Relaxed structures: Cu3GaAl2Se6

In Cu3GaAl2Se6, one Al atom in 8 (site 1 of 3) was replaced by Co or Sn. All runs used one cell of 48 atoms, in which the atoms and the lattice relaxed.

Cu3GaAl2Se6 (C2), relaxed in r2SCAN:
{"group": "C2", "cell": {"a": 7.922, "b": 11.057, "c": 12.522, "beta": 108.44}, "sites": [["Al", "2a", 0, 0.5008, 0], ["Al", "2b", 0, 0.7506, 0.5], ["Al", "4c", 0.1665, 0.0007, 0.3334], ["Cu", "2a", 0, 0.0012, 0], ["Cu", "2b", 0, 0.2496, 0.5], ["Cu", "4c", 0.1661, 0.7512, 0.8327], ["Cu", "4c", 0.1672, 0.5004, 0.3337], ["Ga", "4c", 0.1669, 0.2508, 0.8337], ["Se", "4c", 0.0825, 0.8769, 0.167], ["Se", "4c", 0.0828, 0.1248, 0.6662], ["Se", "4c", 0.0842, 0.6254, 0.6656], ["Se", "4c", 0.0842, 0.3768, 0.1665], ["Se", "4c", 0.2484, 0.8753, 0.4989], ["Se", "4c", 0.2487, 0.6251, 0.9987]]}

Cu3GaAl2Se6 (C2), relaxed in PBEsol:
{"group": "C2", "cell": {"a": 7.869, "b": 11.034, "c": 12.436, "beta": 108.44}, "sites": [["Al", "2a", 0, 0.5008, 0], ["Al", "2b", 0, 0.7506, 0.5], ["Al", "4c", 0.1664, 0.0007, 0.3333], ["Cu", "2a", 0, 0.0013, 0], ["Cu", "2b", 0, 0.2496, 0.5], ["Cu", "4c", 0.1661, 0.7512, 0.8326], ["Cu", "4c", 0.1672, 0.5004, 0.3338], ["Ga", "4c", 0.1669, 0.2508, 0.8337], ["Se", "4c", 0.0793, 0.8768, 0.1652], ["Se", "4c", 0.0824, 0.6254, 0.6673], ["Se", "4c", 0.0846, 0.1248, 0.6647], ["Se", "4c", 0.0873, 0.3767, 0.1682], ["Se", "4c", 0.2481, 0.3752, 0.4994], ["Se", "4c", 0.2496, 0.1252, 0.0028]]}

Cu3GaAl2Se6 (C2), relaxed in HSE06:
{"group": "C2", "cell": {"a": 7.979, "b": 11.066, "c": 12.615, "beta": 108.44}, "sites": [["Al", "2a", 0, 0.5007, 0], ["Al", "2b", 0, 0.7506, 0.5], ["Al", "4c", 0.1666, 0.0007, 0.3335], ["Cu", "2a", 0, 0.0011, 0], ["Cu", "2b", 0, 0.2501, 0.5], ["Cu", "4c", 0.1661, 0.7511, 0.8327], ["Cu", "4c", 0.1667, 0.5006, 0.3337], ["Ga", "4c", 0.1668, 0.2508, 0.8336], ["Se", "4c", 0.0812, 0.3767, 0.165], ["Se", "4c", 0.0813, 0.1248, 0.6676], ["Se", "4c", 0.0855, 0.8768, 0.1685], ["Se", "4c", 0.0857, 0.6255, 0.6642], ["Se", "4c", 0.2456, 0.8753, 0.4976], ["Se", "4c", 0.2474, 0.625, 0.0004]]}

Cu3GaAl2Se6 (C2), relaxed in HISS:
{"group": "C2", "cell": {"a": 7.951, "b": 11.012, "c": 12.572, "beta": 108.43}, "sites": [["Al", "2a", 0, 0.4993, 0], ["Al", "2b", 0, 0.7493, 0.5], ["Al", "4c", 0.1667, 0.9993, 0.3333], ["Cu", "2a", 0, 0.9989, 0], ["Cu", "2b", 0, 0.2498, 0.5], ["Cu", "4c", 0.1667, 0.749, 0.833], ["Cu", "4c", 0.1669, 0.4994, 0.3335], ["Ga", "4c", 0.1667, 0.2493, 0.8335], ["Se", "4c", 0.0776, 0.8744, 0.6638], ["Se", "4c", 0.0819, 0.1236, 0.1689], ["Se", "4c", 0.0848, 0.6237, 0.1644], ["Se", "4c", 0.0876, 0.375, 0.6685], ["Se", "4c", 0.2457, 0.3749, 0.9986], ["Se", "4c", 0.2475, 0.6245, 0.503]]}

Co substituting for Al (site 1 of 3) in Cu3GaAl2Se6 (C2), 1 in 8, spin-polarized, relaxed in r2SCAN:
{"group": "C2", "cell": {"a": 23.708, "b": 11.073, "c": 7.899, "beta": 90.01}, "sites": [["Al", "2a", 0, 0.5021, 0], ["Al", "4c", 0.1661, 0.0007, 0.0005], ["Al", "4c", 0.1663, 0.5006, 0.5003], ["Al", "4c", 0.2496, 0.2504, 0.7499], ["Co", "2b", 0, 0.0001, 0.5], ["Cu", "2a", 0, 0.0068, 0], ["Cu", "2b", 0, 0.5014, 0.5], ["Cu", "4c", 0.082, 0.2514, 0.7517], ["Cu", "4c", 0.0842, 0.7521, 0.2527], ["Cu", "4c", 0.166, 0.9975, 0.4994], ["Cu", "4c", 0.1675, 0.5, 0.9997], ["Cu", "4c", 0.2496, 0.248, 0.2508], ["Ga", "4c", 0.0811, 0.2491, 0.2485], ["Ga", "4c", 0.0835, 0.7529, 0.7446], ["Se", "4c", 0.0006, 0.6262, 0.25], ["Se", "4c", 0.0014, 0.1236, 0.747], ["Se", "4c", 0.0826, 0.878, 0.4973], ["Se", "4c", 0.0829, 0.8768, 0.0007], ["Se", "4c", 0.0832, 0.3761, 0.5009], ["Se", "4c", 0.0835, 0.3782, 0.9993], ["Se", "4c", 0.1662, 0.1248, 0.2503], ["Se", "4c", 0.1666, 0.1254, 0.7505], ["Se", "4c", 0.167, 0.6244, 0.7502], ["Se", "4c", 0.1674, 0.6254, 0.2507], ["Se", "4c", 0.2491, 0.8747, 0.0003], ["Se", "4c", 0.2494, 0.3753, 0.5004]]}

Co substituting for Al (site 1 of 3) in Cu3GaAl2Se6 (C2), 1 in 8, spin-polarized, relaxed in PBEsol:
{"group": "C2", "cell": {"a": 23.513, "b": 11.032, "c": 7.836, "beta": 90.01}, "sites": [["Al", "2a", 0, 0.5022, 0], ["Al", "4c", 0.1662, 0.0007, 0.0006], ["Al", "4c", 0.1663, 0.5005, 0.5006], ["Al", "4c", 0.2496, 0.2505, 0.7496], ["Co", "2b", 0, 0.0006, 0.5], ["Cu", "2a", 0, 0.0077, 0], ["Cu", "2b", 0, 0.5014, 0.5], ["Cu", "4c", 0.0821, 0.2502, 0.7517], ["Cu", "4c", 0.0843, 0.7532, 0.2531], ["Cu", "4c", 0.1655, 0.9968, 0.4985], ["Cu", "4c", 0.1669, 0.5, 0.9997], ["Cu", "4c", 0.2496, 0.248, 0.2503], ["Ga", "4c", 0.0805, 0.248, 0.2493], ["Ga", "4c", 0.083, 0.7542, 0.7433], ["Se", "4c", 0.0017, 0.6266, 0.2526], ["Se", "4c", 0.0025, 0.1199, 0.7434], ["Se", "4c", 0.0811, 0.8817, 0.4941], ["Se", "4c", 0.0819, 0.8773, 0.0027], ["Se", "4c", 0.0823, 0.3755, 0.5036], ["Se", "4c", 0.084, 0.3767, 0.997], ["Se", "4c", 0.1658, 0.1248, 0.7471], ["Se", "4c", 0.1662, 0.6259, 0.2483], ["Se", "4c", 0.1669, 0.1249, 0.2529], ["Se", "4c", 0.1674, 0.6251, 0.7526], ["Se", "4c", 0.2495, 0.8753, 0.5027], ["Se", "4c", 0.2497, 0.375, 0.0021]]}

Co substituting for Al (site 1 of 3) in Cu3GaAl2Se6 (C2), 1 in 8, spin-polarized, relaxed in HSE06:
{"group": "C2", "cell": {"a": 23.902, "b": 11.092, "c": 7.957, "beta": 90.02}, "sites": [["Al", "2a", 0, 0.5024, 0], ["Al", "4c", 0.166, 0.0007, 0.0006], ["Al", "4c", 0.1664, 0.5003, 0.5003], ["Al", "4c", 0.2497, 0.2502, 0.7499], ["Co", "2b", 0, 0.9999, 0.5], ["Cu", "2a", 0, 0.0054, 0], ["Cu", "2b", 0, 0.5014, 0.5], ["Cu", "4c", 0.0825, 0.2524, 0.7517], ["Cu", "4c", 0.0842, 0.7509, 0.2516], ["Cu", "4c", 0.1665, 0.9982, 0.5005], ["Cu", "4c", 0.1679, 0.4999, 0.0003], ["Cu", "4c", 0.2496, 0.2484, 0.2507], ["Ga", "4c", 0.0817, 0.2501, 0.2476], ["Ga", "4c", 0.0838, 0.7521, 0.7453], ["Se", "4c", 0.0003, 0.6261, 0.7521], ["Se", "4c", 0.0005, 0.1264, 0.7489], ["Se", "4c", 0.083, 0.3793, 0.0011], ["Se", "4c", 0.0833, 0.8758, 0.4996], ["Se", "4c", 0.0836, 0.8764, 0.9986], ["Se", "4c", 0.0839, 0.3763, 0.4985], ["Se", "4c", 0.1655, 0.1248, 0.2481], ["Se", "4c", 0.1665, 0.6238, 0.7483], ["Se", "4c", 0.1673, 0.1258, 0.7531], ["Se", "4c", 0.1682, 0.6249, 0.2528], ["Se", "4c", 0.2482, 0.8746, 0.0024], ["Se", "4c", 0.2486, 0.375, 0.5026]]}

Co substituting for Al (site 1 of 3) in Cu3GaAl2Se6 (C2), 1 in 8, spin-polarized, relaxed in HISS:
{"group": "C2", "cell": {"a": 23.83, "b": 11.044, "c": 7.928, "beta": 90.02}, "sites": [["Al", "2a", 0, 0.5024, 0], ["Al", "4c", 0.1659, 0.0007, 0.0003], ["Al", "4c", 0.1663, 0.5003, 0.5001], ["Al", "4c", 0.2497, 0.2503, 0.7499], ["Co", "2b", 0, 0.9994, 0.5], ["Cu", "2a", 0, 0.0047, 0], ["Cu", "2b", 0, 0.5013, 0.5], ["Cu", "4c", 0.0825, 0.2526, 0.7515], ["Cu", "4c", 0.084, 0.7505, 0.2512], ["Cu", "4c", 0.1666, 0.9986, 0.5007], ["Cu", "4c", 0.1679, 0.4999, 0.0003], ["Cu", "4c", 0.2497, 0.2486, 0.2506], ["Ga", "4c", 0.0819, 0.2504, 0.2474], ["Ga", "4c", 0.0839, 0.7517, 0.7456], ["Se", "4c", 0, 0.1274, 0.7497], ["Se", "4c", 0.0008, 0.6261, 0.7528], ["Se", "4c", 0.0828, 0.3792, 0.0022], ["Se", "4c", 0.0836, 0.8747, 0.5008], ["Se", "4c", 0.0839, 0.876, 0.9973], ["Se", "4c", 0.0841, 0.376, 0.4971], ["Se", "4c", 0.1652, 0.1251, 0.2472], ["Se", "4c", 0.1662, 0.6238, 0.7476], ["Se", "4c", 0.1675, 0.126, 0.7539], ["Se", "4c", 0.1685, 0.6249, 0.2535], ["Se", "4c", 0.2479, 0.8748, 0.0032], ["Se", "4c", 0.2483, 0.3751, 0.5034]]}

Sn substituting for Al (site 1 of 3) in Cu3GaAl2Se6 (C2), 1 in 8, spin-polarized, relaxed in r2SCAN:
{"group": "C2", "cell": {"a": 23.851, "b": 11.158, "c": 7.957, "beta": 90.05}, "sites": [["Al", "2a", 0, 0.5037, 0], ["Al", "4c", 0.166, 0.0003, 0.0002], ["Al", "4c", 0.1665, 0.4996, 0.5003], ["Al", "4c", 0.2496, 0.25, 0.7497], ["Cu", "2a", 0, 0.9949, 0], ["Cu", "2b", 0, 0.5018, 0.5], ["Cu", "4c", 0.0846, 0.2581, 0.7519], ["Cu", "4c", 0.0847, 0.7462, 0.2464], ["Cu", "4c", 0.1688, 0.0007, 0.5017], ["Cu", "4c", 0.1707, 0.5007, 0.0006], ["Cu", "4c", 0.2487, 0.2478, 0.2516], ["Ga", "4c", 0.0839, 0.2567, 0.2415], ["Ga", "4c", 0.0858, 0.7455, 0.7513], ["Se", "4c", 0.0001, 0.6258, 0.7501], ["Se", "4c", 0.0011, 0.1406, 0.779], ["Se", "4c", 0.0832, 0.3773, 0.498], ["Se", "4c", 0.0837, 0.8742, 0.9998], ["Se", "4c", 0.0853, 0.3864, 0.9973], ["Se", "4c", 0.0917, 0.8632, 0.498], ["Se", "4c", 0.1656, 0.1243, 0.2492], ["Se", "4c", 0.1665, 0.1262, 0.7524], ["Se", "4c", 0.1689, 0.6229, 0.2512], ["Se", "4c", 0.1693, 0.621, 0.7504], ["Se", "4c", 0.2478, 0.8726, 0.0002], ["Se", "4c", 0.2483, 0.3738, 0.5011], ["Sn", "2b", 0, 0.005, 0.5]]}

Sn substituting for Al (site 1 of 3) in Cu3GaAl2Se6 (C2), 1 in 8, spin-polarized, relaxed in PBEsol:
{"group": "C2", "cell": {"a": 23.682, "b": 11.13, "c": 7.902, "beta": 90.05}, "sites": [["Al", "2a", 0, 0.5031, 0], ["Al", "4c", 0.1661, 0.0004, 0.0002], ["Al", "4c", 0.1663, 0.4997, 0.5004], ["Al", "4c", 0.2496, 0.2502, 0.7494], ["Cu", "2a", 0, 0.9938, 0], ["Cu", "2b", 0, 0.5018, 0.5], ["Cu", "4c", 0.0846, 0.7463, 0.2463], ["Cu", "4c", 0.0849, 0.2577, 0.752], ["Cu", "4c", 0.1687, 0.0008, 0.5016], ["Cu", "4c", 0.1708, 0.5009, 0.0004], ["Cu", "4c", 0.2487, 0.248, 0.2519], ["Ga", "4c", 0.0839, 0.2564, 0.2418], ["Ga", "4c", 0.0855, 0.7457, 0.7511], ["Se", "4c", 0.0008, 0.6256, 0.2523], ["Se", "4c", 0.0019, 0.1402, 0.7818], ["Se", "4c", 0.0823, 0.3769, 0.5006], ["Se", "4c", 0.083, 0.8738, 0.0022], ["Se", "4c", 0.0862, 0.3859, 0.9951], ["Se", "4c", 0.092, 0.864, 0.4957], ["Se", "4c", 0.1657, 0.1261, 0.7496], ["Se", "4c", 0.1664, 0.1242, 0.252], ["Se", "4c", 0.1679, 0.6231, 0.2486], ["Se", "4c", 0.1699, 0.6217, 0.7526], ["Se", "4c", 0.2487, 0.8724, 0.9974], ["Se", "4c", 0.2491, 0.3743, 0.4984], ["Sn", "2b", 0, 0.0061, 0.5]]}
